Relaxed crystal structures

ThScRh8B8 (P-4m2), relaxed in r2SCAN:
{"group": "P-4m2", "cell": {"a": 5.311, "c": 7.442}, "sites": [["Th", "1a", 0, 0, 0], ["Sc", "1c", 0.5, 0.5, 0.5], ["Rh", "4j", 0.2507, 0, 0.359], ["Rh", "4k", 0.2528, 0.5, 0.153], ["B", "4j", 0.3298, 0, 0.6479], ["B", "4k", 0.1675, 0.5, 0.8485]]}

YRh4B4 (P42/nmc), relaxed in r2SCAN:
{"group": "P4_2/nmc", "origin": 2, "cell": {"a": 5.309, "c": 7.416}, "sites": [["Y", "2a", 0.75, 0.25, 0.75], ["Rh", "8g", 0.25, 0.5016, 0.6047], ["B", "8g", 0.25, 0.0799, 0.9003]]}

YIr4B4 (P42/nmc), relaxed in r2SCAN:
{"group": "P4_2/nmc", "origin": 2, "cell": {"a": 5.377, "c": 7.433}, "sites": [["Y", "2a", 0.75, 0.25, 0.75], ["Ir", "8g", 0.25, 0.5011, 0.6063], ["B", "8g", 0.25, 0.0764, 0.9053]]}

LuScRh8B8 (P-4m2), relaxed in r2SCAN:
{"group": "P-4m2", "cell": {"a": 5.278, "c": 7.33}, "sites": [["Lu", "1a", 0, 0, 0], ["Sc", "1c", 0.5, 0.5, 0.5], ["Rh", "4j", 0.2492, 0, 0.354], ["Rh", "4k", 0.2523, 0.5, 0.15], ["B", "4j", 0.3291, 0, 0.647], ["B", "4k", 0.1699, 0.5, 0.8527]]}

LuThRh8B8 (P-4m2), relaxed in r2SCAN:
{"group": "P-4m2", "cell": {"a": 5.323, "c": 7.474}, "sites": [["Lu", "1a", 0, 0, 0], ["Th", "1c", 0.5, 0.5, 0.5], ["Rh", "4j", 0.2484, 0, 0.3506], ["Rh", "4k", 0.2498, 0.5, 0.1418], ["B", "4j", 0.3324, 0, 0.6521], ["B", "4k", 0.1693, 0.5, 0.8509]]}

LuYRh8B8 (P-4m2), relaxed in r2SCAN:
{"group": "P-4m2", "cell": {"a": 5.299, "c": 7.394}, "sites": [["Lu", "1a", 0, 0, 0], ["Y", "1c", 0.5, 0.5, 0.5], ["Rh", "4j", 0.248, 0, 0.3525], ["Rh", "4k", 0.251, 0.5, 0.1447], ["B", "4j", 0.3302, 0, 0.6496], ["B", "4k", 0.1704, 0.5, 0.8512]]}

HoScRh8B8 (P-4m2), relaxed in r2SCAN:
{"group": "P-4m2", "cell": {"a": 5.283, "c": 7.344}, "sites": [["Ho", "1a", 0, 0, 0], ["Sc", "1c", 0.5, 0.5, 0.5], ["Rh", "4j", 0.2494, 0, 0.3552], ["Rh", "4k", 0.2527, 0.5, 0.1504], ["B", "4j", 0.3289, 0, 0.6475], ["B", "4k", 0.1696, 0.5, 0.8519]]}

LuYIr8B8 (P-4m2), relaxed in r2SCAN:
{"group": "P-4m2", "cell": {"a": 5.369, "c": 7.411}, "sites": [["Lu", "1a", 0, 0, 0], ["Y", "1c", 0.5, 0.5, 0.5], ["Ir", "4j", 0.2483, 0, 0.3539], ["Ir", "4k", 0.2506, 0.5, 0.1429], ["B", "4j", 0.3269, 0, 0.6546], ["B", "4k", 0.1738, 0.5, 0.8459]]}
